Relaxed point defects in Re3B4 (P63/mmc)

Each is one defect in a periodic cell, named by the atoms that it adds and removes. Nearby atoms may have rearranged, and its site needn't be the most stable one. Unless it was free, the lattice is the bulk crystal's, which may come from another functional.

Cu in place of one Re atom (B72CuRe53), relaxed in r2SCAN:
126
Lattice="-8.636 0 0 4.318 -7.479 0 0 0 19.2595" pbc="T T T"
Re -2.877 -6.647 1.086
Re 0.002 -6.647 1.09
Re 2.881 -6.647 1.086
Re -4.316 -4.154 1.086
Re -1.44 -4.155 1.086
Re 1.444 -4.155 1.086
Re -5.755 -1.661 1.09
Re -2.877 -1.661 1.09
Re 0.002 -1.658 1.086
B -4.316 -5.816 2.585
B -1.436 -5.816 2.582
B 1.44 -5.816 2.582
B -5.756 -3.322 2.582
B -2.876 -3.322 2.582
B 0.002 -3.323 2.581
B -7.194 -0.831 2.582
B -4.316 -0.83 2.581
B -1.438 -0.831 2.582
B -2.879 -6.646 3.299
B 0.002 -6.649 3.3
B 2.883 -6.646 3.299
B -4.316 -4.156 3.299
B -1.436 -4.153 3.3
B 1.44 -4.153 3.3
B -5.754 -1.66 3.3
B -2.878 -1.66 3.3
B 0.002 -1.662 3.3
Re -4.316 -5.816 4.803
Re -1.439 -5.816 4.822
Re 1.443 -5.816 4.822
Re -5.754 -3.324 4.822
Re -2.878 -3.324 4.822
Re 0.002 -3.323 4.816
Re -7.196 -0.828 4.822
Re -4.316 -0.83 4.819
Re -1.437 -0.828 4.822
B -2.874 -6.649 6.347
B 0.002 -6.648 6.34
B 2.878 -6.649 6.346
B -4.316 -4.15 6.347
B -1.437 -4.154 6.336
B 1.441 -4.154 6.336
B -5.754 -1.66 6.34
B -2.878 -1.66 6.34
B 0.002 -1.661 6.336
B -4.316 -5.816 7.028
B -1.44 -5.82 7.06
B 1.444 -5.82 7.06
B -5.75 -3.323 7.06
B -2.882 -3.323 7.06
B 0.002 -3.323 7.05
B -7.192 -0.825 7.06
B -4.316 -0.83 7.059
B -1.44 -0.825 7.06
Re -2.889 -6.64 8.547
Re 0.002 -6.642 8.548
Re 2.893 -6.64 8.547
Re -4.316 -4.168 8.547
Re -1.434 -4.152 8.545
Re 1.438 -4.152 8.545
Re -5.76 -1.663 8.548
Re -2.872 -1.663 8.548
Re 0.002 -1.665 8.545
Re -1.423 -5.822 10.707
Re 1.427 -5.822 10.707
Re -5.758 -3.307 10.707
Re -2.874 -3.307 10.707
Re 0.002 -3.323 10.717
Re -7.183 -0.84 10.707
Re -4.316 -0.83 10.716
Re -1.45 -0.84 10.707
Cu -4.316 -5.816 10.781
B -2.855 -6.659 12.221
B 2.859 -6.659 12.221
B 0.002 -6.649 12.209
B -1.438 -4.154 12.201
B 1.442 -4.154 12.201
B -4.316 -4.129 12.221
B -5.754 -1.66 12.209
B -2.878 -1.66 12.209
B 0.002 -1.66 12.201
B -4.316 -5.816 12.937
B -1.433 -5.811 12.922
B 1.437 -5.811 12.922
B -5.762 -3.321 12.922
B -2.871 -3.321 12.922
B 0.002 -3.323 12.928
B -7.196 -0.836 12.922
B -4.316 -0.83 12.929
B -1.436 -0.836 12.922
Re -2.882 -6.644 14.423
Re 0.002 -6.648 14.444
Re 2.886 -6.644 14.423
Re -4.316 -4.16 14.423
Re -1.434 -4.152 14.439
Re 1.438 -4.152 14.439
Re -5.755 -1.66 14.444
Re -2.877 -1.66 14.444
Re 0.002 -1.664 14.439
B -4.316 -5.816 15.975
B -1.437 -5.815 15.96
B 1.441 -5.815 15.96
B -5.756 -3.323 15.96
B -2.876 -3.323 15.96
B 0.002 -3.323 15.963
B -7.195 -0.831 15.96
B -4.316 -0.83 15.962
B -1.437 -0.831 15.96
B -2.874 -6.649 16.675
B 0.002 -6.647 16.677
B 2.878 -6.649 16.675
B -4.316 -4.15 16.675
B -1.437 -4.154 16.674
B 1.441 -4.154 16.674
B -5.755 -1.661 16.677
B -2.877 -1.661 16.677
B 0.002 -1.661 16.674
Re -4.316 -5.816 18.166
Re -1.437 -5.818 18.17
Re 1.441 -5.818 18.17
Re -5.754 -3.322 18.17
Re -2.878 -3.322 18.17
Re 0.002 -3.323 18.171
Re -7.193 -0.829 18.17
Re -4.316 -0.83 18.17
Re -1.439 -0.829 18.17

Cu in place of one B atom (B71CuRe54), relaxed in r2SCAN:
126
Lattice="-8.636 0 0 4.318 -7.479 0 0 0 19.2595" pbc="T T T"
Re -2.879 -6.648 1.091
Re 0 -6.647 1.093
Re 2.879 -6.648 1.091
Re -4.318 -4.155 1.091
Re -1.437 -4.154 1.091
Re 1.437 -4.154 1.091
Re -5.758 -1.663 1.093
Re -2.878 -1.663 1.093
Re 0 -1.665 1.091
B -4.318 -5.817 2.583
B -1.439 -5.816 2.581
B 1.439 -5.816 2.581
B -5.759 -3.324 2.581
B -2.877 -3.324 2.581
B 0 -3.324 2.584
B -7.197 -0.832 2.581
B -4.318 -0.831 2.58
B -1.439 -0.832 2.581
B -2.877 -6.649 3.293
B 0 -6.648 3.294
B 2.877 -6.649 3.293
B -4.318 -4.153 3.293
B -1.439 -4.155 3.294
B 1.439 -4.155 3.294
B -5.757 -1.662 3.294
B -2.879 -1.662 3.294
B 0 -1.662 3.294
Re -4.318 -5.817 4.814
Re -1.439 -5.816 4.808
Re 1.439 -5.816 4.808
Re -5.758 -3.324 4.808
Re -2.878 -3.324 4.808
Re 0 -3.324 4.809
Re -7.197 -0.831 4.808
Re -4.318 -0.831 4.812
Re -1.439 -0.831 4.808
B -2.877 -6.649 6.321
B 0 -6.648 6.324
B 2.877 -6.649 6.321
B -4.318 -4.153 6.321
B -1.438 -4.154 6.328
B 1.438 -4.154 6.328
B -5.758 -1.662 6.324
B -2.878 -1.662 6.324
B 0 -1.664 6.328
B -4.318 -5.817 7.039
B -1.436 -5.815 7.036
B 1.436 -5.815 7.036
B -5.761 -3.323 7.036
B -2.875 -3.323 7.036
B 0 -3.324 7.041
B -7.197 -0.835 7.036
B -4.318 -0.831 7.035
B -1.439 -0.835 7.036
Re -2.87 -6.653 8.522
Re 0 -6.655 8.529
Re 2.87 -6.653 8.522
Re -1.441 -4.156 8.527
Re 1.441 -4.156 8.527
Re -4.318 -4.145 8.522
Re -5.752 -1.659 8.529
Re -2.884 -1.659 8.529
Re 0 -1.66 8.527
Re -4.318 -5.817 10.575
Re -1.425 -5.812 10.702
Re 1.425 -5.812 10.702
Re -5.769 -3.314 10.702
Re -2.868 -3.314 10.702
Re 0 -3.324 10.712
Re -7.194 -0.846 10.702
Re -4.318 -0.831 10.709
Re -1.442 -0.846 10.702
B -2.772 -6.709 12.157
B 2.772 -6.709 12.157
B 0 -6.646 12.215
B -1.439 -4.155 12.212
B 1.439 -4.155 12.212
B -4.318 -4.032 12.157
B -5.759 -1.663 12.215
B -2.877 -1.663 12.215
B 0 -1.663 12.212
Cu -4.318 -5.817 12.908
B -1.441 -5.817 12.927
B 1.441 -5.817 12.927
B -5.757 -3.325 12.927
B -2.879 -3.325 12.927
B 0 -3.324 12.93
B -7.197 -0.83 12.927
B -4.318 -0.831 12.921
B -1.439 -0.83 12.927
Re -2.807 -6.689 14.522
Re 2.807 -6.689 14.522
Re 0 -6.649 14.453
Re -1.447 -4.159 14.451
Re 1.447 -4.159 14.451
Re -4.318 -4.072 14.522
Re -5.757 -1.662 14.453
Re -2.879 -1.662 14.453
Re 0 -1.653 14.451
B -4.318 -5.817 15.96
B -1.431 -5.816 15.99
B 1.431 -5.816 15.99
B -5.763 -3.317 15.99
B -2.873 -3.317 15.99
B 0 -3.324 15.973
B -7.193 -0.839 15.99
B -4.318 -0.831 15.981
B -1.443 -0.839 15.99
B -2.882 -6.646 16.701
B 0 -6.647 16.697
B 2.882 -6.646 16.701
B -4.318 -4.158 16.701
B -1.436 -4.153 16.69
B 1.436 -4.153 16.69
B -5.759 -1.663 16.697
B -2.877 -1.663 16.697
B 0 -1.666 16.69
Re -4.318 -5.817 18.2
Re -1.438 -5.814 18.19
Re 1.438 -5.814 18.19
Re -5.76 -3.325 18.19
Re -2.876 -3.325 18.19
Re 0 -3.324 18.181
Re -7.199 -0.833 18.19
Re -4.318 -0.831 18.18
Re -1.437 -0.833 18.19
